Relaxed structures from a DFT study of Co substituting for Al at the coincidence interface of RuAl(110) with Ti-terminated TiN(111)

They can include metastable forms and reference structures, such as a clean host or a free molecule. Learned potentials proposed many of the starting structures, and made any amorphous part.

A periodic cell (Al77CoN63Ru78Ti84, net moment 3.5 μB), relaxed in r2SCAN with the first 68 atoms held:
303
Lattice="-2.9827 8.4365 0 -17.8964 -4.2182 0 0.049 0.2962 22.4024" pbc="T T T"
N -12.57 -0.913 18.349
N -15.535 -0.338 18.343
N -14.607 4.693 18.337
N -14.542 -3.151 18.364
N -17.485 -2.55 18.403
N -9.612 -1.518 18.416
N -18.515 0.248 18.357
N -7.617 0.705 18.439
N -10.617 1.309 18.4
N -13.598 1.882 18.378
N -16.556 2.457 18.387
N -19.497 3.048 18.406
N -8.658 3.514 18.415
N -11.647 4.104 18.364
N -3.623 5.074 18.389
N -6.622 5.694 18.447
N -4.571 7.875 18.431
N -4.587 0.071 18.464
N -2.596 2.283 18.455
N -5.631 2.909 18.454
N -9.627 6.313 18.472
Ti -12.896 -2.577 19.523
Ti -15.791 -1.997 19.533
Ti -11.995 2.434 19.497
Ti -0.883 2.808 19.515
Ti -14.958 3.036 19.514
Ti -12.997 5.222 19.54
Ti -4.922 6.165 19.546
Ti -7.98 -0.923 19.558
Ti -10.929 -0.317 19.562
Ti -13.887 0.222 19.587
Ti -2.849 0.608 19.623
Ti -16.855 0.752 19.596
Ti -5.904 1.201 19.615
Ti -8.972 1.828 19.593
Ti -3.946 3.429 19.582
Ti -17.883 3.623 19.553
Ti -7.011 4.033 19.61
Ti -10.038 4.619 19.611
Ti -1.94 5.539 19.564
Ti -7.95 6.827 19.589
Ti -2.895 8.449 19.572
Ru -15.34 4.634 21.64
Ru -18.453 4.808 21.649
Ru -12.335 0.42 21.672
Ru -9.36 0.365 21.673
Ru -15.378 0.53 21.69
Ru -18.414 0.641 21.697
Ru -0.652 0.641 21.748
Ru -12.19 4.625 21.726
Ru -3.452 4.836 21.716
Ru -6.486 0.363 21.788
Ru -9.165 4.659 21.817
Ru -6.302 4.822 21.774
Al -10.859 -1.746 21.929
Al -13.932 -1.593 21.899
Al -17.003 -1.483 21.92
Ru -3.638 0.549 21.852
Al -13.752 2.548 21.922
Al -10.732 2.527 21.921
Al -16.845 2.63 21.941
Al -7.798 2.546 21.99
Al -4.996 2.647 22.024
Al -2.088 2.718 21.974
Al -19.919 2.755 21.967
Al -10.791 6.669 22.092
Al -4.99 6.977 22.1
Al -7.888 6.814 22.215
Al -16.955 -3.949 1.533
Ru -15.448 -1.877 1.532
Ru -12.425 -1.934 1.524
Al -16.937 0.249 1.509
Al -13.91 0.189 1.495
Al -10.907 0.156 1.508
Ru -15.399 2.311 1.544
Al -16.918 4.437 1.493
Al -13.889 4.381 1.507
Al -2.031 4.486 1.544
Ru -9.429 -1.962 1.599
Ru -18.446 -1.839 1.584
Al -7.958 0.175 1.601
Al -2.046 0.27 1.623
Ru -12.385 2.27 1.557
Ru -9.415 2.28 1.6
Ru -6.464 2.313 1.645
Ru -18.426 2.367 1.561
Ru -3.512 2.357 1.633
Al -10.886 4.366 1.599
Al -4.968 4.454 1.622
Ru -3.509 6.601 1.639
Al -5.017 0.22 1.677
Al -7.903 4.407 1.664
Ru -9.441 6.495 1.735
Ru -6.461 6.568 1.741
Al -13.925 -1.901 3.642
Ru -18.421 0.23 3.647
Ru -15.427 0.208 3.612
Ru -12.418 0.192 3.617
Ru -18.409 4.448 3.637
Ru -15.412 4.426 3.624
Al -16.925 -1.886 3.673
Al -10.934 -1.912 3.676
Ru -9.443 0.197 3.673
Ru -6.478 0.206 3.746
Ru -0.511 0.233 3.693
Al -19.894 2.34 3.722
Al -16.916 2.327 3.66
Al -13.92 2.31 3.659
Al -10.927 2.307 3.706
Al -2.01 2.334 3.739
Ru -12.429 4.406 3.667
Ru -9.443 4.416 3.734
Ru -3.488 4.448 3.71
Ru -3.495 0.226 3.754
Al -7.954 2.316 3.763
Al -4.981 2.328 3.779
Ru -6.457 4.435 3.753
Al -10.957 6.526 3.778
Al -7.958 6.54 3.838
Al -4.965 6.553 3.81
Al -16.924 0.2 5.703
Al -13.93 0.221 5.665
Al -10.932 0.225 5.73
Al -16.909 4.415 5.724
Al -13.93 4.433 5.747
Ru -18.388 -1.918 5.813
Ru -15.39 -1.909 5.787
Ru -12.438 -1.892 5.785
Ru -9.47 -1.881 5.832
Al -7.969 0.225 5.829
Al -1.982 0.205 5.835
Ru -18.403 2.306 5.808
Ru -15.432 2.319 5.77
Ru -12.443 2.332 5.785
Ru -9.458 2.345 5.846
Al -19.877 4.42 5.772
Al -10.965 4.446 5.809
Al -1.993 4.41 5.793
Al -4.981 0.217 5.869
Ru -6.474 2.331 5.894
Ru -3.481 2.309 5.878
Al -7.972 4.443 5.855
Al -4.969 4.426 5.853
Ru -6.464 6.541 5.907
Ru -3.467 6.525 5.868
Ru -9.471 6.555 5.897
Co -13.879 -1.898 7.84
Ru -15.42 0.167 7.762
Ru -12.459 0.234 7.769
Al -13.986 2.34 7.849
Al -16.869 -1.956 7.891
Al -10.939 -1.858 7.917
Ru -18.374 0.154 7.876
Ru -0.455 0.151 7.926
Ru -9.481 0.281 7.908
Al -16.921 2.3 7.893
Al -11.003 2.387 7.915
Ru -18.362 4.415 7.876
Ru -15.437 4.461 7.857
Ru -12.483 4.467 7.914
Ru -6.485 0.25 7.986
Ru -3.455 0.191 7.979
Al -19.855 2.265 7.97
Al -4.969 2.314 8.024
Al -1.948 2.265 7.975
Al -8 2.372 8.008
Ru -6.49 4.442 7.97
Ru -3.46 4.388 7.953
Ru -9.508 4.478 7.957
Al -4.951 6.503 8.007
Al -10.985 6.594 7.999
Al -7.982 6.563 8.02
Al -13.958 0.23 9.698
Al -16.845 0.072 9.813
Al -11.053 0.378 9.817
Al -19.749 4.326 9.937
Al -1.92 4.29 9.946
Al -16.842 4.403 9.893
Al -14.044 4.501 9.923
Ru -15.232 -1.943 10.047
Al -1.851 0.094 9.994
Al -4.925 0.203 10.015
Al -8.002 0.356 9.982
Al -4.996 4.417 9.972
Al -11.109 4.52 9.991
Al -8.088 4.499 9.991
Ru -12.386 -1.752 10.113
Ru -15.533 2.228 10.137
Ru -12.674 2.386 10.094
Ru -18.204 -2.03 10.17
Ru -9.505 -1.752 10.243
Ru -18.386 2.207 10.198
Ru -9.652 2.42 10.187
Ru -3.423 6.405 10.217
Ru -6.462 6.517 10.224
Ru -9.508 6.627 10.243
Ru -3.386 2.239 10.267
Ru -6.502 2.412 10.273
Ti -12.94 -2.586 12.294
Ti -15.999 -1.99 12.298
Ti -13.884 0.228 12.321
Ti -11.798 2.436 12.303
Ti -1.042 2.824 12.344
Ti -14.823 3.021 12.303
Ti -17.891 3.625 12.333
Ti -12.864 5.226 12.32
Ti -2 5.734 12.349
Ti -4.982 6.303 12.319
Ti -7.95 6.833 12.327
Ti -7.923 -1.064 12.352
Ti -10.871 -0.457 12.355
Ti -3.062 0.615 12.38
Ti -16.915 0.891 12.364
Ti -5.956 1.197 12.392
Ti -8.838 1.833 12.375
Ti -3.953 3.431 12.361
Ti -6.878 4.019 12.4
Ti -9.842 4.621 12.416
Ti -3.058 8.465 12.399
N -14.263 -1.452 13.446
N -12.209 0.741 13.44
N -11.235 -2.085 13.474
N -17.266 -0.819 13.482
N -9.24 0.136 13.497
N -1.368 1.169 13.512
N -15.213 1.36 13.466
N -18.214 1.98 13.525
N -10.189 2.952 13.549
N -13.178 3.54 13.498
N -2.339 4.008 13.508
N -16.205 4.144 13.459
N -5.28 4.597 13.527
N -19.24 4.77 13.458
N -8.238 5.173 13.536
N -11.219 5.746 13.513
N -6.283 -0.469 13.565
N -4.31 1.769 13.55
N -7.229 2.363 13.577
N -3.322 6.807 13.557
N -6.302 7.392 13.571
Ti -14.585 -3.137 14.641
Ti -17.561 -2.521 14.687
Ti -9.573 -1.545 14.7
Ti -12.573 -0.932 14.672
Ti -15.572 -0.321 14.667
Ti -18.566 0.3 14.7
Ti -7.613 0.677 14.743
Ti -10.568 1.274 14.69
Ti -13.54 1.861 14.655
Ti -2.643 2.296 14.722
Ti -16.532 2.49 14.675
Ti -19.524 3.115 14.707
Ti -11.564 4.093 14.723
Ti -14.567 4.699 14.672
Ti -3.64 5.134 14.716
Ti -6.615 5.71 14.725
Ti -9.576 6.296 14.731
Ti -4.631 7.931 14.747
Ti -4.641 0.084 14.77
Ti -5.606 2.893 14.759
Ti -8.571 3.498 14.765
N -12.905 -2.606 15.906
N -15.882 -2.005 15.921
N -10.921 -0.391 15.934
N -13.901 0.206 15.908
N -16.879 0.806 15.926
N -11.912 2.413 15.933
N -14.893 3.013 15.914
N -17.873 3.625 15.931
N -12.909 5.235 15.935
N -7.933 -0.99 15.98
N -2.971 0.623 15.993
N -5.948 1.225 16.007
N -8.928 1.82 15.978
N -0.976 2.822 15.954
N -3.963 3.43 15.983
N -6.943 4.042 15.999
N -9.925 4.642 15.98
N -1.97 5.637 15.957
N -4.956 6.249 15.988
N -7.935 6.849 16.005
N -2.963 8.451 15.96
Ti -14.213 -1.466 17.143
Ti -13.266 3.557 17.149
Ti -11.24 -2.057 17.171
Ti -17.205 -0.876 17.167
Ti -6.282 -0.45 17.24
Ti -9.281 0.164 17.214
Ti -12.26 0.759 17.182
Ti -1.29 1.14 17.228
Ti -15.221 1.345 17.189
Ti -18.197 1.921 17.197
Ti -7.27 2.356 17.241
Ti -10.272 2.962 17.189
Ti -2.312 3.941 17.207
Ti -16.231 4.162 17.155
Ti -5.304 4.565 17.237
Ti -19.194 4.759 17.193
Ti -11.268 5.78 17.224
Ti -3.269 6.755 17.213
Ti -6.265 7.377 17.246
Ti -4.267 1.754 17.272
Ti -8.296 5.193 17.258

A periodic cell (Al77CoN63Ru78Ti84, net moment 2.6 μB), relaxed in r2SCAN with the first 68 atoms held:
303
Lattice="-2.9827 8.4365 0 -17.8964 -4.2182 0 0.049 0.2962 22.4024" pbc="T T T"
N -12.57 -0.913 18.349
N -15.535 -0.338 18.343
N -14.607 4.693 18.337
N -14.542 -3.151 18.364
N -17.485 -2.55 18.403
N -9.612 -1.518 18.416
N -18.515 0.248 18.357
N -7.617 0.705 18.439
N -10.617 1.309 18.4
N -13.598 1.882 18.378
N -16.556 2.457 18.387
N -19.497 3.048 18.406
N -8.658 3.514 18.415
N -11.647 4.104 18.364
N -3.623 5.074 18.389
N -6.622 5.694 18.447
N -4.571 7.875 18.431
N -4.587 0.071 18.464
N -2.596 2.283 18.455
N -5.631 2.909 18.454
N -9.627 6.313 18.472
Ti -12.896 -2.577 19.523
Ti -15.791 -1.997 19.533
Ti -11.995 2.434 19.497
Ti -0.883 2.808 19.515
Ti -14.958 3.036 19.514
Ti -12.997 5.222 19.54
Ti -4.922 6.165 19.546
Ti -7.98 -0.923 19.558
Ti -10.929 -0.317 19.562
Ti -13.887 0.222 19.587
Ti -2.849 0.608 19.623
Ti -16.855 0.752 19.596
Ti -5.904 1.201 19.615
Ti -8.972 1.828 19.593
Ti -3.946 3.429 19.582
Ti -17.883 3.623 19.553
Ti -7.011 4.033 19.61
Ti -10.038 4.619 19.611
Ti -1.94 5.539 19.564
Ti -7.95 6.827 19.589
Ti -2.895 8.449 19.572
Ru -15.34 4.634 21.64
Ru -18.453 4.808 21.649
Ru -12.335 0.42 21.672
Ru -9.36 0.365 21.673
Ru -15.378 0.53 21.69
Ru -18.414 0.641 21.697
Ru -0.652 0.641 21.748
Ru -12.19 4.625 21.726
Ru -3.452 4.836 21.716
Ru -6.486 0.363 21.788
Ru -9.165 4.659 21.817
Ru -6.302 4.822 21.774
Al -10.859 -1.746 21.929
Al -13.932 -1.593 21.899
Al -17.003 -1.483 21.92
Ru -3.638 0.549 21.852
Al -13.752 2.548 21.922
Al -10.732 2.527 21.921
Al -16.845 2.63 21.941
Al -7.798 2.546 21.99
Al -4.996 2.647 22.024
Al -2.088 2.718 21.974
Al -19.919 2.755 21.967
Al -10.791 6.669 22.092
Al -4.99 6.977 22.1
Al -7.888 6.814 22.215
Al -16.954 -3.947 1.535
Ru -15.447 -1.874 1.534
Ru -12.423 -1.931 1.527
Al -13.908 0.192 1.493
Al -10.906 0.16 1.51
Al -16.935 0.251 1.508
Ru -15.397 2.314 1.54
Al -16.917 4.439 1.489
Al -13.887 4.385 1.505
Al -2.031 4.489 1.544
Ru -9.427 -1.957 1.602
Ru -18.443 -1.835 1.588
Al -7.955 0.18 1.603
Al -2.044 0.273 1.627
Ru -12.383 2.277 1.556
Ru -9.413 2.283 1.601
Ru -6.461 2.317 1.646
Ru -18.426 2.368 1.56
Ru -3.509 2.36 1.634
Al -10.883 4.37 1.6
Al -4.965 4.458 1.624
Ru -3.508 6.605 1.639
Al -5.013 0.224 1.681
Al -7.899 4.41 1.665
Ru -9.439 6.499 1.736
Ru -6.459 6.571 1.74
Al -13.923 -1.896 3.646
Ru -18.418 0.233 3.646
Ru -15.421 0.216 3.607
Ru -12.417 0.203 3.616
Ru -18.402 4.444 3.636
Ru -15.411 4.427 3.619
Al -16.918 -1.883 3.682
Al -10.934 -1.905 3.684
Ru -9.44 0.203 3.676
Ru -0.508 0.241 3.7
Al -19.894 2.346 3.724
Al -16.914 2.33 3.658
Al -13.915 2.315 3.657
Al -10.922 2.315 3.707
Al -2.007 2.34 3.747
Ru -12.427 4.414 3.666
Ru -9.437 4.423 3.735
Ru -3.485 4.454 3.712
Ru -6.473 0.213 3.75
Ru -3.49 0.237 3.76
Al -7.949 2.322 3.764
Al -4.976 2.335 3.782
Ru -6.451 4.442 3.756
Al -10.952 6.533 3.781
Al -7.952 6.548 3.84
Al -4.963 6.562 3.811
Al -16.922 0.21 5.707
Al -13.927 0.221 5.678
Al -10.928 0.236 5.735
Al -16.903 4.434 5.734
Ru -18.388 -1.899 5.831
Ru -15.407 -1.9 5.764
Ru -12.423 -1.881 5.766
Ru -9.457 -1.87 5.839
Al -7.962 0.238 5.833
Al -1.976 0.216 5.843
Ru -18.394 2.312 5.802
Ru -15.426 2.327 5.759
Ru -12.441 2.346 5.779
Ru -9.452 2.355 5.848
Al -19.877 4.429 5.778
Al -13.929 4.446 5.75
Al -1.989 4.427 5.794
Al -10.957 4.454 5.808
Al -4.973 0.23 5.873
Ru -6.467 2.343 5.897
Ru -3.479 2.331 5.891
Al -4.96 4.439 5.862
Al -7.962 4.454 5.858
Ru -3.466 6.532 5.873
Ru -9.462 6.566 5.9
Ru -6.459 6.553 5.912
Al -13.881 -1.889 7.835
Ru -15.431 0.197 7.774
Ru -12.443 0.271 7.781
Al -13.981 2.357 7.848
Al -16.856 -1.938 7.892
Al -10.943 -1.848 7.912
Ru -18.407 0.166 7.903
Ru -0.452 0.17 7.944
Ru -9.469 0.288 7.913
Al -16.917 2.309 7.882
Al -10.996 2.397 7.914
Ru -18.367 4.413 7.883
Ru -15.419 4.451 7.867
Ru -12.467 4.484 7.913
Ru -3.452 0.204 7.99
Ru -6.47 0.263 7.992
Al -19.848 2.298 7.955
Al -4.956 2.331 8.028
Al -1.943 2.272 7.982
Al -7.99 2.382 8.009
Ru -3.416 4.404 7.997
Ru -9.494 4.49 7.958
Ru -6.471 4.453 7.976
Al -4.941 6.516 8.005
Al -10.972 6.607 8.004
Al -7.972 6.574 8.022
Al -13.949 0.249 9.698
Al -16.85 0.081 9.818
Al -11.04 0.393 9.825
Al -19.738 4.351 9.949
Al -16.834 4.42 9.892
Al -14.036 4.515 9.924
Al -1.85 0.103 10.003
Al -4.91 0.22 10.024
Al -7.988 0.368 9.988
Al -4.979 4.425 9.988
Al -11.101 4.532 9.993
Al -8.078 4.511 9.991
Ru -15.214 -1.92 10.061
Ru -12.367 -1.737 10.128
Ru -15.54 2.24 10.136
Ru -12.672 2.4 10.097
Co -1.899 4.323 10.056
Ru -18.221 -1.997 10.159
Ru -9.489 -1.742 10.243
Ru -18.39 2.206 10.166
Ru -9.639 2.436 10.188
Ru -3.397 6.402 10.201
Ru -6.45 6.525 10.223
Ru -9.495 6.64 10.242
Ru -3.337 2.273 10.26
Ru -6.488 2.423 10.274
Ti -12.951 -2.586 12.299
Ti -16.012 -1.994 12.29
Ti -13.887 0.224 12.323
Ti -11.8 2.434 12.303
Ti -1.056 2.823 12.334
Ti -14.827 3.021 12.302
Ti -17.897 3.619 12.319
Ti -12.866 5.225 12.322
Ti -1.996 5.697 12.324
Ti -4.975 6.301 12.309
Ti -7.95 6.832 12.326
Ti -7.927 -1.066 12.351
Ti -10.876 -0.461 12.356
Ti -3.07 0.611 12.38
Ti -16.918 0.885 12.363
Ti -5.964 1.191 12.391
Ti -8.842 1.829 12.377
Ti -3.954 3.424 12.367
Ti -6.878 4.016 12.399
Ti -9.842 4.62 12.418
Ti -3.063 8.462 12.395
N -14.271 -1.456 13.448
N -12.212 0.739 13.441
N -11.239 -2.089 13.475
N -17.267 -0.824 13.479
N -9.244 0.133 13.5
N -1.375 1.165 13.506
N -15.216 1.357 13.463
N -4.316 1.765 13.548
N -18.219 1.975 13.514
N -10.191 2.95 13.549
N -13.18 3.538 13.497
N -2.341 3.998 13.514
N -16.211 4.141 13.456
N -5.28 4.595 13.526
N -19.244 4.765 13.454
N -8.238 5.171 13.535
N -11.22 5.744 13.514
N -3.32 6.798 13.544
N -6.285 -0.473 13.566
N -7.232 2.361 13.576
N -6.301 7.39 13.57
Ti -14.591 -3.141 14.638
Ti -17.566 -2.527 14.683
Ti -9.575 -1.548 14.7
Ti -12.575 -0.934 14.673
Ti -15.574 -0.325 14.667
Ti -18.568 0.295 14.696
Ti -7.616 0.674 14.744
Ti -10.571 1.273 14.691
Ti -13.543 1.86 14.654
Ti -2.642 2.289 14.727
Ti -16.537 2.486 14.67
Ti -19.526 3.104 14.695
Ti -11.566 4.091 14.724
Ti -14.568 4.697 14.673
Ti -3.644 5.134 14.718
Ti -6.614 5.707 14.721
Ti -9.576 6.294 14.732
Ti -4.632 7.928 14.744
Ti -4.644 0.083 14.771
Ti -5.607 2.889 14.759
Ti -8.572 3.496 14.765
N -12.908 -2.608 15.906
N -15.885 -2.007 15.919
N -10.922 -0.393 15.934
N -13.904 0.204 15.908
N -16.881 0.805 15.924
N -11.913 2.412 15.933
N -14.897 3.011 15.913
N -17.876 3.622 15.927
N -12.911 5.233 15.935
N -7.934 -0.992 15.98
N -2.971 0.62 15.992
N -5.949 1.223 16.007
N -8.929 1.819 15.978
N -0.977 2.819 15.954
N -3.963 3.429 15.982
N -6.943 4.041 15.999
N -9.926 4.64 15.98
N -1.97 5.634 15.954
N -4.956 6.247 15.985
N -7.935 6.847 16.005
N -2.964 8.447 15.956
Ti -14.213 -1.467 17.144
Ti -13.266 3.556 17.148
Ti -11.241 -2.058 17.171
Ti -17.207 -0.877 17.166
Ti -6.281 -0.45 17.24
Ti -9.282 0.163 17.214
Ti -12.261 0.758 17.182
Ti -1.291 1.139 17.228
Ti -15.222 1.344 17.189
Ti -18.197 1.921 17.196
Ti -7.27 2.355 17.24
Ti -10.273 2.962 17.19
Ti -2.313 3.941 17.207
Ti -16.231 4.161 17.154
Ti -5.304 4.564 17.237
Ti -19.194 4.758 17.191
Ti -11.268 5.78 17.223
Ti -3.269 6.755 17.212
Ti -6.264 7.376 17.243
Ti -4.268 1.753 17.272
Ti -8.296 5.193 17.259

A periodic cell (Al77CoN63Ru78Ti84, net moment 2.9 μB), relaxed in r2SCAN with the first 68 atoms held:
303
Lattice="-2.9827 8.4365 0 -17.8964 -4.2182 0 0.049 0.2962 22.4024" pbc="T T T"
N -12.57 -0.913 18.349
N -15.535 -0.338 18.343
N -14.607 4.693 18.337
N -14.542 -3.151 18.364
N -17.485 -2.55 18.403
N -9.612 -1.518 18.416
N -18.515 0.248 18.357
N -7.617 0.705 18.439
N -10.617 1.309 18.4
N -13.598 1.882 18.378
N -16.556 2.457 18.387
N -19.497 3.048 18.406
N -8.658 3.514 18.415
N -11.647 4.104 18.364
N -3.623 5.074 18.389
N -6.622 5.694 18.447
N -4.571 7.875 18.431
N -4.587 0.071 18.464
N -2.596 2.283 18.455
N -5.631 2.909 18.454
N -9.627 6.313 18.472
Ti -12.896 -2.577 19.523
Ti -15.791 -1.997 19.533
Ti -11.995 2.434 19.497
Ti -0.883 2.808 19.515
Ti -14.958 3.036 19.514
Ti -12.997 5.222 19.54
Ti -4.922 6.165 19.546
Ti -7.98 -0.923 19.558
Ti -10.929 -0.317 19.562
Ti -13.887 0.222 19.587
Ti -2.849 0.608 19.623
Ti -16.855 0.752 19.596
Ti -5.904 1.201 19.615
Ti -8.972 1.828 19.593
Ti -3.946 3.429 19.582
Ti -17.883 3.623 19.553
Ti -7.011 4.033 19.61
Ti -10.038 4.619 19.611
Ti -1.94 5.539 19.564
Ti -7.95 6.827 19.589
Ti -2.895 8.449 19.572
Ru -15.34 4.634 21.64
Ru -18.453 4.808 21.649
Ru -12.335 0.42 21.672
Ru -9.36 0.365 21.673
Ru -15.378 0.53 21.69
Ru -18.414 0.641 21.697
Ru -0.652 0.641 21.748
Ru -12.19 4.625 21.726
Ru -3.452 4.836 21.716
Ru -6.486 0.363 21.788
Ru -9.165 4.659 21.817
Ru -6.302 4.822 21.774
Al -10.859 -1.746 21.929
Al -13.932 -1.593 21.899
Al -17.003 -1.483 21.92
Ru -3.638 0.549 21.852
Al -13.752 2.548 21.922
Al -10.732 2.527 21.921
Al -16.845 2.63 21.941
Al -7.798 2.546 21.99
Al -4.996 2.647 22.024
Al -2.088 2.718 21.974
Al -19.919 2.755 21.967
Al -10.791 6.669 22.092
Al -4.99 6.977 22.1
Al -7.888 6.814 22.215
Al -16.954 -3.953 1.536
Ru -15.447 -1.881 1.534
Ru -12.423 -1.936 1.526
Al -16.936 0.245 1.509
Al -13.909 0.186 1.493
Al -10.907 0.155 1.509
Ru -15.399 2.307 1.542
Al -16.917 4.434 1.489
Al -13.889 4.379 1.505
Al -2.03 4.482 1.546
Ru -9.428 -1.963 1.603
Ru -18.444 -1.843 1.589
Al -7.955 0.174 1.602
Al -2.043 0.267 1.627
Ru -12.385 2.27 1.556
Ru -9.414 2.277 1.6
Ru -6.461 2.31 1.646
Ru -18.425 2.361 1.563
Ru -3.509 2.353 1.634
Al -10.885 4.364 1.599
Al -4.965 4.452 1.625
Ru -3.507 6.598 1.639
Al -5.014 0.218 1.68
Al -7.9 4.404 1.664
Ru -9.44 6.492 1.736
Ru -6.459 6.565 1.741
Al -13.921 -1.908 3.644
Ru -15.422 0.201 3.609
Ru -12.419 0.192 3.614
Ru -18.402 4.433 3.635
Ru -15.414 4.414 3.621
Al -16.92 -1.895 3.682
Al -10.937 -1.918 3.683
Ru -18.419 0.22 3.652
Ru -9.441 0.191 3.674
Ru -6.474 0.201 3.747
Ru -0.508 0.228 3.699
Al -19.892 2.332 3.728
Al -16.916 2.316 3.664
Al -13.918 2.302 3.658
Al -10.924 2.303 3.706
Al -2.009 2.329 3.746
Ru -12.43 4.402 3.666
Ru -9.439 4.411 3.734
Ru -3.485 4.445 3.715
Ru -3.489 0.221 3.759
Al -7.951 2.311 3.763
Al -4.976 2.323 3.781
Ru -6.453 4.429 3.755
Al -10.954 6.521 3.78
Al -7.953 6.535 3.839
Al -4.962 6.549 3.813
Al -16.921 0.191 5.709
Al -13.93 0.203 5.675
Al -10.93 0.219 5.731
Al -16.908 4.414 5.74
Ru -18.391 -1.93 5.828
Ru -15.405 -1.923 5.759
Ru -12.426 -1.899 5.767
Ru -9.459 -1.887 5.838
Al -7.963 0.222 5.829
Al -1.973 0.197 5.85
Ru -18.398 2.299 5.812
Ru -15.427 2.309 5.764
Ru -12.444 2.329 5.778
Ru -9.455 2.338 5.846
Al -19.874 4.411 5.778
Al -13.932 4.429 5.752
Al -10.96 4.437 5.806
Al -1.989 4.404 5.8
Al -4.976 0.211 5.871
Ru -6.469 2.327 5.895
Ru -3.48 2.304 5.887
Al -7.967 4.437 5.855
Al -4.962 4.423 5.858
Ru -9.464 6.548 5.899
Ru -6.459 6.536 5.912
Ru -3.464 6.527 5.877
Al -13.891 -1.917 7.834
Ru -15.42 0.178 7.777
Ru -12.445 0.246 7.775
Al -16.846 -1.951 7.882
Al -10.945 -1.87 7.91
Ru -18.369 0.142 7.889
Ru -9.472 0.268 7.906
Al -16.916 2.291 7.888
Al -13.981 2.338 7.851
Al -11.001 2.376 7.911
Ru -18.398 4.384 7.905
Ru -15.429 4.43 7.868
Ru -12.472 4.464 7.913
Ru -0.408 0.148 7.986
Ru -6.475 0.241 7.988
Ru -3.445 0.184 7.982
Al -19.851 2.248 7.972
Al -4.967 2.306 8.028
Al -1.945 2.254 7.979
Al -7.994 2.363 8.007
Ru -6.484 4.438 7.971
Ru -3.459 4.379 7.967
Ru -9.5 4.47 7.957
Al -4.939 6.502 8.009
Al -10.976 6.586 8.003
Al -7.975 6.556 8.022
Al -13.947 0.216 9.699
Al -16.83 0.037 9.833
Al -11.046 0.363 9.815
Al -16.838 4.377 9.896
Al -14.036 4.489 9.921
Al -1.856 0.075 10.008
Al -4.917 0.196 10.018
Al -7.997 0.348 9.982
Al -1.905 4.272 9.957
Al -4.998 4.406 9.977
Al -11.105 4.509 9.993
Al -8.085 4.488 9.992
Ru -15.231 -1.99 10.06
Ru -12.377 -1.766 10.118
Ru -15.537 2.207 10.142
Ru -12.671 2.373 10.096
Co -19.727 4.278 10.081
Ru -18.185 -2.068 10.154
Ru -9.495 -1.762 10.239
Ru -18.376 2.189 10.172
Ru -9.649 2.41 10.184
Ru -3.394 6.399 10.226
Ru -6.455 6.505 10.223
Ru -9.5 6.619 10.244
Ru -3.378 2.231 10.267
Ru -6.499 2.402 10.272
Ti -12.954 -2.583 12.297
Ti -16.013 -1.99 12.29
Ti -13.893 0.23 12.321
Ti -11.8 2.438 12.303
Ti -1.039 2.821 12.327
Ti -14.833 3.026 12.304
Ti -17.921 3.639 12.325
Ti -12.867 5.228 12.319
Ti -2.001 5.737 12.344
Ti -4.978 6.303 12.316
Ti -7.948 6.832 12.329
Ti -7.924 -1.065 12.353
Ti -10.874 -0.454 12.354
Ti -3.058 0.614 12.386
Ti -16.921 0.902 12.367
Ti -5.954 1.195 12.392
Ti -8.838 1.834 12.373
Ti -3.95 3.431 12.361
Ti -6.876 4.02 12.403
Ti -9.842 4.622 12.415
Ti -3.042 8.472 12.361
N -14.272 -1.45 13.447
N -12.213 0.743 13.439
N -16.264 -3.657 13.474
N -11.239 -2.084 13.471
N -17.268 -0.814 13.478
N -9.242 0.137 13.496
N -1.365 1.171 13.506
N -15.219 1.365 13.466
N -18.218 1.986 13.521
N -10.19 2.952 13.548
N -13.181 3.541 13.495
N -2.337 4.008 13.503
N -16.219 4.149 13.452
N -5.278 4.598 13.526
N -8.237 5.173 13.536
N -11.22 5.746 13.513
N -6.283 -0.47 13.564
N -4.31 1.769 13.55
N -7.229 2.362 13.576
N -3.32 6.813 13.553
N -6.299 7.392 13.571
Ti -14.583 -3.13 14.645
Ti -17.569 -2.516 14.683
Ti -9.575 -1.544 14.699
Ti -12.576 -0.929 14.669
Ti -15.575 -0.318 14.668
Ti -18.569 0.303 14.695
Ti -7.613 0.676 14.742
Ti -10.569 1.275 14.689
Ti -13.544 1.863 14.654
Ti -2.642 2.3 14.718
Ti -16.538 2.496 14.675
Ti -19.529 3.116 14.702
Ti -11.567 4.093 14.722
Ti -14.569 4.701 14.67
Ti -3.64 5.131 14.715
Ti -6.613 5.711 14.725
Ti -9.576 6.296 14.731
Ti -4.628 7.933 14.742
Ti -4.64 0.085 14.771
Ti -5.605 2.893 14.759
Ti -8.571 3.499 14.764
N -12.908 -2.605 15.907
N -15.885 -2.003 15.921
N -10.922 -0.39 15.933
N -13.903 0.207 15.908
N -16.882 0.809 15.925
N -11.913 2.414 15.932
N -14.896 3.015 15.913
N -17.876 3.627 15.93
N -12.91 5.235 15.934
N -7.934 -0.99 15.979
N -2.969 0.624 15.991
N -5.948 1.225 16.007
N -8.928 1.82 15.977
N -0.977 2.825 15.953
N -3.962 3.431 15.982
N -6.942 4.042 15.999
N -9.926 4.641 15.98
N -1.971 5.639 15.956
N -4.955 6.251 15.985
N -7.934 6.849 16.005
N -2.965 8.453 15.958
Ti -14.213 -1.464 17.144
Ti -13.266 3.558 17.148
Ti -11.243 -2.057 17.168
Ti -17.206 -0.875 17.167
Ti -6.282 -0.45 17.24
Ti -9.281 0.164 17.214
Ti -12.261 0.759 17.181
Ti -1.291 1.14 17.227
Ti -15.222 1.346 17.188
Ti -18.197 1.922 17.197
Ti -7.27 2.356 17.24
Ti -10.273 2.962 17.189
Ti -2.312 3.942 17.206
Ti -16.231 4.162 17.156
Ti -5.304 4.565 17.237
Ti -19.195 4.759 17.191
Ti -11.268 5.781 17.223
Ti -3.27 6.755 17.212
Ti -6.265 7.377 17.247
Ti -4.267 1.754 17.271
Ti -8.296 5.193 17.258
